Relaxed structures: P4132 Ta3Al2C(110) on Fm-3m K2PdCl6(110)

1 cell of Ta3Al2C(110) on 1 of K2PdCl6(110), with [001] along [1-10]; the film is strained by −3.4% and −3.4% in the plane and +2.2% along its normal. The learned potential PET-MAD placed the film on the substrate, for up to three pairs of terminations. DFT then relaxed up to 6 Å on each side of the interface, with the rest of the substrate held and the rest of the film rigid, and the same atoms of each slab alone.

The interface (24 Al, 12 C, 42 Cl, 14 K, 7 Pd and 36 Ta atoms), relaxed in r2SCAN+rVV10:
135
Lattice="6.8025 0 0 0 9.6202 0 0 0 53.76" pbc="T T F"
Cl 1.656 9.618 6.907
Cl 5.132 9.614 6.916
Pd 6.799 0.001 8.512
Cl 6.799 2.328 8.522
Cl 6.799 7.295 8.534
K 3.401 2.217 8.697
K 3.4 7.41 8.694
Cl 1.621 0.005 10.192
Cl 5.181 0.003 10.194
Cl 5.024 4.808 10.245
Cl 1.77 4.808 10.252
K 6.802 2.396 11.933
Cl 3.398 2.49 11.943
Pd 3.4 4.81 11.916
Cl 3.401 7.13 11.938
K 6.802 7.227 11.933
Cl 1.76 4.81 13.564
Cl 5.043 4.81 13.564
Cl 1.642 0 13.682
Cl 5.161 0 13.682
Pd 0 0 15.323
Cl 0 2.322 15.323
K 3.401 2.405 15.323
K 3.401 7.215 15.323
Cl 0 7.299 15.323
Cl 1.642 0 16.965
Cl 5.161 0 16.965
Cl 1.76 4.81 17.083
Cl 5.043 4.81 17.083
K 0 2.405 18.725
Cl 3.401 2.488 18.725
Pd 3.401 4.81 18.725
Cl 3.401 7.132 18.725
K 0 7.215 18.725
Cl 1.76 4.81 20.366
Cl 5.043 4.81 20.366
Cl 1.642 0 20.484
Cl 5.161 0 20.484
Pd 0 0 22.126
Cl 0 2.322 22.126
K 3.401 2.405 22.126
K 3.401 7.215 22.126
Cl 0 7.299 22.126
Cl 1.642 0 23.768
Cl 5.161 0 23.768
Cl 1.76 4.81 23.886
Cl 5.043 4.81 23.886
K 6.799 7.126 25.233
Cl 3.399 7.237 25.297
K 6.8 2.451 25.384
Pd 3.399 4.921 25.578
Cl 3.4 2.585 25.694
Cl 1.675 5.08 27.302
Cl 5.107 5.086 27.314
Cl 1.605 0.433 27.962
Cl 5.2 0.455 27.977
K 3.384 7.571 28.166
K 3.382 2.9 28.709
Pd 0.003 9.049 29.288
Cl 1.566 7.754 30.604
Cl 5.229 7.843 30.609
Cl 6.013 3.391 30.828
Cl 3.296 1.057 31.279
Ta 0.237 7.426 32.65
Ta 4.79 9.167 32.689
Al 5.59 2.258 32.81
Al 6.365 4.76 32.761
Al 0.477 0.467 33.425
Al 4.507 6.474 33.431
C 2.49 3.519 33.58
Ta 3.043 1.485 33.798
Ta 1.945 5.521 33.983
Ta 2.506 8.294 34.302
Ta 4.281 3.926 34.621
Ta 0.764 3.038 34.684
C 0.735 7.109 34.716
C 4.173 9.552 34.748
Ta 5.876 8.316 35.238
Ta 5.329 1.472 35.641
Ta 6.454 5.513 35.668
Al 1.149 0.556 35.971
C 5.905 3.492 36.028
Al 3.851 6.416 35.971
Al 2.876 2.28 36.724
Al 2.116 4.7 36.735
Ta 1.356 7.458 36.836
Ta 3.65 9.132 36.877
Ta 0.26 2.674 37.693
Ta 4.733 4.298 37.695
Al 5.508 7.096 37.848
Al 6.289 9.505 37.842
C 2.492 8.299 38.534
Al 4.564 1.62 38.572
Al 0.425 5.36 38.577
Ta 1.961 0.71 38.935
Ta 3.027 6.269 38.937
Ta 2.494 3.49 39.354
C 0.795 2.277 39.83
C 4.194 4.702 39.828
Ta 0.795 7.865 39.831
Ta 4.194 8.732 39.826
Ta 5.895 3.487 40.304
Ta 6.43 0.709 40.72
Ta 5.361 6.265 40.724
Al 3.828 1.619 41.082
Al 1.161 5.356 41.085
C 5.896 8.299 41.124
Al 2.878 7.097 41.813
Al 2.108 9.505 41.814
Ta 1.336 2.668 41.952
Ta 3.653 4.309 41.955
Ta 0.241 7.46 42.789
Ta 4.745 9.137 42.785
Al 5.518 2.277 42.912
Al 6.27 4.697 42.913
C 2.493 3.489 43.606
Al 0.446 0.554 43.694
Al 4.539 6.423 43.695
Ta 3.044 1.466 43.98
Ta 1.94 5.514 43.985
Ta 2.494 8.299 44.359
C 0.822 7.11 44.903
C 4.164 9.493 44.897
Ta 0.86 3.036 44.98
Ta 4.124 3.94 44.979
Ta 5.89 8.298 45.378
Ta 5.352 1.476 45.694
Ta 6.436 5.501 45.691
C 5.898 3.489 46.039
Al 1.078 0.499 46.316
Al 3.91 6.475 46.318
Al 2.92 2.241 46.889
Al 2.068 4.732 46.888
Ta 1.434 7.424 46.874
Ta 3.558 9.173 46.872

The strained slab of P4132 Ta3Al2C(110) alone (24 Al, 12 C and 36 Ta atoms), relaxed in r2SCAN+rVV10:
72
Lattice="6.8025 0 0 0 9.6202 0 0 0 28" pbc="T T F"
Al 5.463 2.262 6.883
Al 6.348 4.739 6.883
Ta 0.182 7.422 6.954
Ta 4.825 9.199 6.954
Al 0.536 0.505 7.459
Al 4.471 6.496 7.457
C 2.504 3.501 7.806
Ta 3.061 1.487 8.13
Ta 1.947 5.514 8.13
Ta 2.504 8.311 8.396
Ta 0.738 3.031 8.839
Ta 4.27 3.97 8.839
C 0.779 7.124 8.924
C 4.229 9.497 8.924
Ta 5.905 8.311 9.433
Ta 5.347 1.492 9.804
Ta 6.463 5.509 9.804
Al 1.152 0.558 10.107
Al 3.856 6.443 10.107
C 5.905 3.501 10.209
Al 2.875 2.292 10.895
Al 2.133 4.71 10.896
Ta 1.364 7.462 11.018
Ta 3.643 9.158 11.017
Ta 0.267 2.689 11.867
Ta 4.741 4.312 11.867
Al 5.51 7.103 12.01
Al 6.301 9.517 12.01
Al 4.574 1.631 12.742
Al 0.435 5.371 12.747
C 2.503 8.31 12.704
Ta 1.971 0.722 13.105
Ta 3.038 6.28 13.107
Ta 2.504 3.502 13.523
C 0.805 2.288 13.999
C 4.205 4.713 13.998
Ta 0.805 7.877 14
Ta 4.204 8.743 13.996
Ta 5.905 3.499 14.473
Ta 6.44 0.721 14.89
Ta 5.371 6.277 14.894
Al 3.838 1.63 15.251
Al 1.171 5.368 15.254
C 5.907 8.31 15.293
Al 2.888 7.108 15.983
Al 2.118 9.516 15.983
Ta 1.346 2.679 16.122
Ta 3.663 4.32 16.125
Ta 0.251 7.472 16.958
Ta 4.755 9.149 16.954
Al 5.528 2.288 17.082
Al 6.28 4.709 17.083
C 2.503 3.501 17.776
Al 0.456 0.565 17.863
Al 4.549 6.435 17.864
Ta 3.054 1.478 18.15
Ta 1.951 5.525 18.154
Ta 2.504 8.311 18.529
Ta 0.871 3.047 19.15
Ta 4.134 3.952 19.148
C 0.833 7.122 19.073
C 4.175 9.504 19.067
Ta 5.9 8.309 19.548
Ta 5.362 1.487 19.863
Ta 6.447 5.513 19.861
C 5.909 3.501 20.208
Al 1.088 0.51 20.486
Al 3.921 6.486 20.487
Ta 1.444 7.436 21.044
Ta 3.568 9.185 21.041
Al 2.93 2.252 21.058
Al 2.078 4.744 21.057

The interface (24 Al, 12 C, 42 Cl, 14 K, 7 Pd and 36 Ta atoms), relaxed in r2SCAN+rVV10:
135
Lattice="6.8025 0 0 0 9.6202 0 0 0 53.76" pbc="T T F"
Cl 1.656 9.618 6.679
Cl 5.132 9.614 6.688
Pd 6.799 0.001 8.285
Cl 6.799 2.328 8.295
Cl 6.799 7.295 8.306
K 3.401 2.217 8.47
K 3.4 7.41 8.467
Cl 1.621 0.005 9.964
Cl 5.181 0.003 9.967
Cl 1.77 4.808 10.024
Cl 5.024 4.808 10.018
K 6.802 2.396 11.706
Cl 3.398 2.49 11.716
Pd 3.4 4.81 11.689
Cl 3.401 7.13 11.711
K 6.802 7.227 11.706
Cl 1.76 4.81 13.337
Cl 5.043 4.81 13.337
Cl 1.642 0 13.455
Cl 5.161 0 13.455
Pd 0 0 15.096
Cl 0 2.322 15.096
K 3.401 2.405 15.096
K 3.401 7.215 15.096
Cl 0 7.299 15.096
Cl 1.642 0 16.738
Cl 5.161 0 16.738
Cl 1.76 4.81 16.856
Cl 5.043 4.81 16.856
K 0 2.405 18.498
Cl 3.401 2.488 18.498
Pd 3.401 4.81 18.498
Cl 3.401 7.132 18.498
K 0 7.215 18.498
Cl 1.76 4.81 20.139
Cl 5.043 4.81 20.139
Cl 1.642 0 20.257
Cl 5.161 0 20.257
Pd 0 0 21.899
Cl 0 2.322 21.899
K 3.401 2.405 21.899
K 3.401 7.215 21.899
Cl 0 7.299 21.899
Cl 1.642 0 23.54
Cl 5.161 0 23.54
Cl 1.76 4.81 23.658
Cl 5.043 4.81 23.658
K 0.036 2.46 25.063
K 6.781 7.148 25.086
Cl 3.431 2.452 25.211
Pd 3.417 4.793 25.348
Cl 3.376 7.136 25.318
Cl 5.181 4.814 27.031
Cl 1.772 4.727 27.115
Cl 5.412 9.398 27.314
K 3.723 2.345 28.126
Cl 1.697 0.12 28.242
K 3.432 7.159 28.325
Pd 6.473 0.172 29.361
Cl 4.362 0.122 30.401
Cl 5.747 6.514 30.442
Cl 2.983 3.694 30.837
Cl 0.715 1.06 31.459
Al 4.358 9.36 32.617
Al 3.839 2.353 32.658
Ta 5.342 6.466 32.744
Ta 2.921 5.148 32.835
Ta 1.785 0.187 33.642
Ta 6.412 1.918 33.637
Al 1.093 7.059 33.709
Al 0.327 4.631 33.755
C 4.103 5.864 34.378
Al 6.145 8.782 34.391
Al 2.051 2.904 34.452
Ta 4.661 3.826 34.796
Ta 3.53 7.89 34.774
Ta 4.1 1.04 35.205
C 5.791 2.24 35.71
Ta 2.422 5.435 35.742
Ta 5.774 6.283 35.724
C 2.406 9.459 35.708
Ta 0.7 1.043 36.19
Ta 0.173 3.818 36.596
Ta 1.229 7.884 36.588
Al 5.433 8.801 36.942
Al 2.774 2.909 36.959
C 0.697 5.854 37.007
Al 4.484 4.652 37.696
Al 3.717 7.065 37.694
Ta 2.945 0.218 37.826
Ta 5.257 1.865 37.829
Ta 1.856 5.029 38.671
Ta 6.344 6.679 38.666
Al 1.086 2.243 38.819
Al 0.314 9.458 38.819
C 4.099 1.041 39.508
Al 6.17 3.983 39.546
Al 2.031 7.723 39.551
Ta 3.567 3.073 39.909
Ta 4.634 8.632 39.911
Ta 4.1 5.853 40.327
Ta 2.401 0.608 40.804
Ta 5.8 1.475 40.8
C 2.402 4.64 40.804
C 5.801 7.065 40.802
Ta 0.699 5.85 41.277
Ta 1.234 3.072 41.694
Ta 0.165 8.628 41.698
Al 5.433 3.98 42.043
Al 2.767 7.721 42.046
C 0.702 1.041 42.1
Al 3.723 2.24 42.776
Al 4.477 9.461 42.777
Ta 2.949 5.042 42.912
Ta 5.252 6.658 42.915
Ta 1.854 0.207 43.755
Ta 6.345 1.873 43.752
Al 0.322 4.636 43.877
Al 1.074 7.061 43.879
Al 2.044 2.894 44.615
C 4.099 5.851 44.633
Al 6.156 8.806 44.617
Ta 4.648 3.82 44.965
Ta 3.551 7.883 44.971
Ta 4.097 1.04 45.397
Ta 2.35 5.426 45.83
Ta 5.845 6.27 45.835
C 5.762 2.275 45.986
C 2.433 9.426 45.988
Ta 0.699 1.041 46.3
Ta 0.211 3.832 46.61
Ta 1.184 7.865 46.611
Al 2.829 2.99 47.046
Al 5.371 8.714 47.045
C 0.701 5.852 47.109

The strained slab of P4132 Ta3Al2C(110) alone (24 Al, 12 C and 36 Ta atoms), relaxed in r2SCAN+rVV10:
72
Lattice="6.8025 0 0 0 9.6202 0 0 0 28" pbc="T T F"
Al 3.732 2.288 6.711
Al 4.464 9.431 6.711
Ta 2.921 5.156 6.965
Ta 5.275 6.562 6.965
Ta 1.817 0.186 7.806
Ta 6.379 1.913 7.807
Al 0.299 4.65 7.828
Al 1.095 7.069 7.829
Al 2.037 2.893 8.542
C 4.097 5.861 8.514
Al 6.159 8.827 8.541
Ta 4.668 3.818 8.899
Ta 3.528 7.902 8.9
Ta 4.098 1.05 9.361
C 5.799 2.246 9.844
Ta 2.418 5.426 9.836
Ta 5.778 6.294 9.835
C 2.397 9.475 9.843
Ta 0.696 1.05 10.335
Ta 0.166 3.833 10.722
Ta 1.227 7.887 10.721
Al 2.766 2.915 11.078
C 0.697 5.86 11.119
Al 5.43 8.805 11.077
Al 4.484 4.656 11.814
Al 3.711 7.065 11.815
Ta 2.935 0.218 11.965
Ta 5.262 1.88 11.966
Ta 1.853 5.036 12.794
Ta 6.342 6.686 12.789
Al 1.084 2.25 12.941
Al 0.312 9.465 12.942
C 4.097 1.048 13.631
Al 6.168 3.99 13.669
Al 2.029 7.73 13.674
Ta 3.565 3.08 14.032
Ta 4.632 8.639 14.034
Ta 4.098 5.86 14.45
Ta 2.399 0.615 14.927
Ta 5.798 1.482 14.923
C 2.4 4.647 14.927
C 5.799 7.072 14.925
Ta 0.696 5.857 15.4
Ta 1.232 3.079 15.817
Ta 0.163 8.635 15.821
C 0.699 1.048 16.223
Al 5.431 3.987 16.166
Al 2.764 7.728 16.169
Al 3.721 2.247 16.899
Al 4.475 9.469 16.9
Ta 2.946 5.049 17.035
Ta 5.25 6.665 17.038
Ta 1.852 0.214 17.878
Ta 6.343 1.88 17.875
Al 0.32 4.643 18
Al 1.072 7.068 18.002
Al 2.042 2.901 18.738
Al 6.154 8.813 18.74
C 4.097 5.858 18.756
Ta 4.646 3.827 19.088
Ta 3.549 7.89 19.094
Ta 4.095 1.047 19.52
Ta 2.348 5.434 19.953
Ta 5.843 6.277 19.958
C 5.759 2.282 20.109
C 2.431 9.433 20.111
Ta 0.697 1.048 20.422
Ta 0.209 3.839 20.733
Ta 1.182 7.872 20.734
Al 2.827 2.997 21.169
C 0.698 5.859 21.232
Al 5.369 8.721 21.168

The interface (24 Al, 12 C, 42 Cl, 14 K, 7 Pd and 36 Ta atoms), relaxed in r2SCAN+rVV10:
135
Lattice="6.8025 0 0 0 9.6202 0 0 0 53.76" pbc="T T F"
Cl 1.656 9.618 6.958
Cl 5.132 9.614 6.968
Pd 6.799 0.001 8.564
Cl 6.799 2.328 8.574
Cl 6.799 7.295 8.585
K 3.401 2.217 8.749
K 3.4 7.41 8.746
Cl 1.621 0.005 10.244
Cl 5.181 0.003 10.246
Cl 1.77 4.808 10.304
Cl 5.024 4.808 10.297
K 6.802 2.396 11.985
Cl 3.398 2.49 11.995
Pd 3.4 4.81 11.968
Cl 3.401 7.13 11.99
K 6.802 7.227 11.986
Cl 1.76 4.81 13.616
Cl 5.043 4.81 13.616
Cl 1.642 0 13.734
Cl 5.161 0 13.734
Pd 0 0 15.376
Cl 0 2.322 15.376
K 3.401 2.405 15.376
K 3.401 7.215 15.376
Cl 0 7.299 15.376
Cl 1.642 0 17.017
Cl 5.161 0 17.017
Cl 1.76 4.81 17.135
Cl 5.043 4.81 17.135
K 0 2.405 18.777
Cl 3.401 2.488 18.777
Pd 3.401 4.81 18.777
Cl 3.401 7.132 18.777
K 0 7.215 18.777
Cl 1.76 4.81 20.418
Cl 5.043 4.81 20.418
Cl 1.642 0 20.536
Cl 5.161 0 20.536
Pd 0 0 22.178
Cl 0 2.322 22.178
K 3.401 2.405 22.178
K 3.401 7.215 22.178
Cl 0 7.299 22.178
Cl 1.642 0 23.82
Cl 5.161 0 23.82
Cl 1.76 4.81 23.938
Cl 5.043 4.81 23.938
K 0.059 2.421 25.399
K 0.006 7.186 25.362
Cl 3.388 7.162 25.497
Cl 3.463 2.469 25.577
Pd 3.432 4.814 25.604
Cl 1.791 4.781 27.315
Cl 5.189 4.871 27.287
Cl 5.33 9.612 27.559
Cl 1.739 0.166 27.956
K 3.557 7.244 28.441
K 3.667 2.489 28.594
Pd 6.739 9.526 29.4
Cl 1.196 6.415 30.218
Cl 6.431 3.2 30.28
Cl 4.861 9.123 30.888
Cl 1.414 9.613 31.301
Al 1.74 7.471 32.011
Al 3.068 2.669 32.463
Ta 5.756 3.483 32.49
C 5.143 5.544 32.468
Ta 4.578 7.536 32.832
Ta 4.901 0.739 33.199
C 6.676 1.929 33.57
Ta 3.453 5.056 33.629
C 3.326 9.007 33.64
Ta 0.006 5.859 33.687
Ta 1.712 0.699 34.004
Ta 1.138 3.408 34.498
Ta 2.307 7.44 34.636
Al 6.485 8.433 34.658
Al 3.758 2.536 34.913
C 1.722 5.412 34.907
Al 5.497 4.261 35.619
Al 4.783 6.696 35.633
Ta 6.273 1.446 35.745
Ta 3.958 9.463 35.769
Ta 2.878 4.655 36.602
Ta 0.55 6.274 36.6
Al 2.09 1.841 36.725
Al 1.299 9.061 36.689
C 5.122 0.651 37.41
Al 0.387 3.59 37.466
Al 3.051 7.337 37.47
Ta 4.59 2.685 37.834
Ta 5.657 8.244 37.836
Ta 5.123 5.465 38.252
Ta 3.424 0.22 38.729
Ta 0.021 1.086 38.725
C 3.425 4.251 38.729
C 0.021 6.676 38.727
Ta 1.721 5.462 39.202
Ta 2.257 2.684 39.619
Ta 1.188 8.24 39.623
C 1.723 0.653 40.023
Al 6.457 3.593 39.981
Al 3.79 7.331 39.984
Al 4.737 1.859 40.712
Al 5.507 9.071 40.712
Ta 3.966 4.641 40.86
Ta 6.283 6.285 40.862
Ta 0.564 1.481 41.68
Ta 2.879 9.445 41.684
Al 1.337 4.257 41.824
Al 2.107 6.666 41.825
C 5.122 5.463 42.53
Al 3.058 2.525 42.563
Al 0.386 8.402 42.561
Ta 5.657 3.44 42.901
Ta 4.589 7.488 42.905
Ta 5.123 0.655 43.296
C 0.005 1.848 43.796
Ta 3.401 5.035 43.802
Ta 0.04 5.892 43.802
C 3.441 9.082 43.803
Ta 1.718 0.65 44.258
Ta 1.169 3.417 44.666
Ta 2.275 7.509 44.668
Al 3.789 2.508 45.087
C 1.722 5.464 45.136
Al 6.45 8.409 45.084
Ta 6.227 1.522 45.822
Ta 4.023 9.398 45.826
Al 5.54 4.258 45.875
Al 4.698 6.669 45.898
Ta 2.896 4.701 46.657
Ta 0.541 6.216 46.657
Al 2.044 1.929 46.892
Al 1.397 8.999 46.881

The strained slab of P4132 Ta3Al2C(110) alone (24 Al, 12 C and 36 Ta atoms), relaxed in r2SCAN+rVV10:
72
Lattice="6.8025 0 0 0 9.6202 0 0 0 28" pbc="T T F"
Al 3.126 2.512 6.779
C 5.19 5.403 6.803
Al 0.451 8.293 6.78
Ta 5.695 3.383 7.244
Ta 4.685 7.423 7.245
Ta 5.19 0.593 7.567
C 0.131 1.83 7.866
C 3.446 8.976 7.865
Ta 3.495 4.97 7.985
Ta 0.081 5.835 7.986
Ta 1.788 0.593 8.406
Ta 1.233 3.376 8.878
Ta 2.344 7.431 8.878
Al 3.852 2.455 9.231
C 1.789 5.403 9.236
Al 6.527 8.351 9.231
Al 5.564 4.195 9.97
Al 4.815 6.611 9.97
Ta 6.339 1.436 10.096
Ta 4.041 9.37 10.097
Ta 2.949 4.594 10.945
Ta 0.628 6.211 10.945
Al 2.175 1.792 11.073
Al 1.403 9.013 11.073
C 5.189 0.593 11.744
Al 0.461 3.536 11.812
Al 3.117 7.27 11.814
Ta 4.657 2.624 12.175
Ta 5.723 8.183 12.177
Ta 5.189 5.404 12.594
Ta 3.491 0.159 13.071
Ta 0.087 1.025 13.066
C 3.491 4.191 13.07
C 0.088 6.615 13.068
Ta 1.788 5.401 13.544
Ta 2.323 2.623 13.96
Ta 1.254 8.179 13.964
Al 6.524 3.533 14.322
Al 3.857 7.27 14.325
C 1.79 0.593 14.364
Al 4.804 1.798 15.054
Al 5.574 9.011 15.053
Ta 4.032 4.58 15.201
Ta 6.35 6.224 15.203
Ta 0.63 1.421 16.021
Ta 2.945 9.384 16.025
Al 1.404 4.197 16.166
Al 2.173 6.605 16.166
Al 3.125 2.464 16.904
C 5.189 5.403 16.871
Al 0.452 8.341 16.902
Ta 5.724 3.38 17.243
Ta 4.655 7.427 17.247
Ta 5.189 0.594 17.637
C 0.072 1.787 18.137
Ta 3.467 4.975 18.143
Ta 0.106 5.831 18.143
C 3.508 9.022 18.144
Ta 1.785 0.59 18.599
Ta 1.236 3.357 19.007
Ta 2.341 7.448 19.009
Al 3.856 2.447 19.429
Al 6.516 8.349 19.425
C 1.789 5.403 19.477
Ta 6.293 1.462 20.163
Al 5.606 4.197 20.216
Al 4.764 6.609 20.24
Ta 4.089 9.337 20.167
Ta 2.963 4.641 20.999
Ta 0.607 6.155 20.998
Al 2.111 1.868 21.233
Al 1.463 8.938 21.222
